Relaxed point defects in Ti16GeGa15Os16Ir16 (Fmm2)

Each is one defect in a periodic cell, named by the atoms that it adds and removes. Nearby atoms may have rearranged, and its site needn't be the most stable one. Unless it was free, the lattice is the bulk crystal's, which may come from another functional.

One interstitial H atom (Ga15GeHIr16Os16Ti16), relaxed in r2SCAN with the lattice free:
65
Lattice="0.0004 8.5939 6.1436 0.0004 -8.5939 6.1436 8.6194 0 -6.143" pbc="T T T"
Ir 8.615 -2.15 -4.58
Os 6.523 -0.001 -4.621
Ir 8.615 2.149 -4.58
Ti 8.617 -4.29 -3.068
Ti 8.617 4.289 -3.068
Ge 8.583 -0.001 -3.039
Os 8.609 -2.12 -1.566
Ir 6.494 -0.001 -1.584
Os 8.609 2.118 -1.566
Ti 6.467 -6.428 0.009
Ga 4.304 -4.271 -0.002
Ti 2.175 -2.099 0.017
Ti 6.461 -2.135 -0.024
Ti 0.036 -0.001 0.013
H 2.009 -0.001 0.029
Ga 4.329 -0.001 -0.035
Ga 8.607 -0.001 0.043
Ti 2.175 2.097 0.017
Ti 6.461 2.134 -0.024
Ga 4.304 4.269 -0.002
Ti 6.467 6.427 0.009
Os 2.153 -4.284 1.53
Os 6.462 -4.277 1.529
Ir 8.604 -2.165 1.521
Ir 4.302 -2.119 1.543
Os 6.437 -0.001 1.53
Ir 4.302 2.118 1.543
Ir 8.604 2.164 1.521
Os 2.153 4.283 1.53
Os 6.462 4.276 1.529
Os 2.034 -0.001 1.759
Ti 8.605 -0.001 3.014
Ga 6.423 -6.403 3.057
Ti 4.311 -4.296 3.063
Ga 2.19 -2.205 3.116
Ga 6.466 -2.14 3.075
Ti 4.293 -0.001 3.121
Ga 6.466 2.138 3.075
Ga 2.19 2.204 3.116
Ti 4.311 4.295 3.064
Ga 6.423 6.401 3.057
Os 4.304 -6.46 4.588
Ir 2.154 -4.336 4.61
Ir 6.467 -4.292 4.607
Os 4.325 -2.164 4.618
Ir 6.487 -0.001 4.625
Os 4.325 2.163 4.618
Ir 2.154 4.335 4.61
Ir 6.467 4.291 4.607
Os 4.304 6.458 4.588
Ir 2.146 -0.001 4.655
Ga 0.004 -4.308 6.137
Ti 2.14 -2.152 6.122
Ga 4.314 -0.001 6.133
Ti 2.14 2.15 6.122
Ga 0.004 4.306 6.137
Os 2.156 -0.001 7.619
Ir 4.309 -2.159 7.652
Ir 4.309 2.157 7.652
Ga 2.152 -2.159 9.163
Ti 4.333 -0.001 9.162
Ga 2.152 2.158 9.163
Ir 2.161 -0.001 10.518
Os 0.012 -2.116 10.765
Os 0.012 2.115 10.765
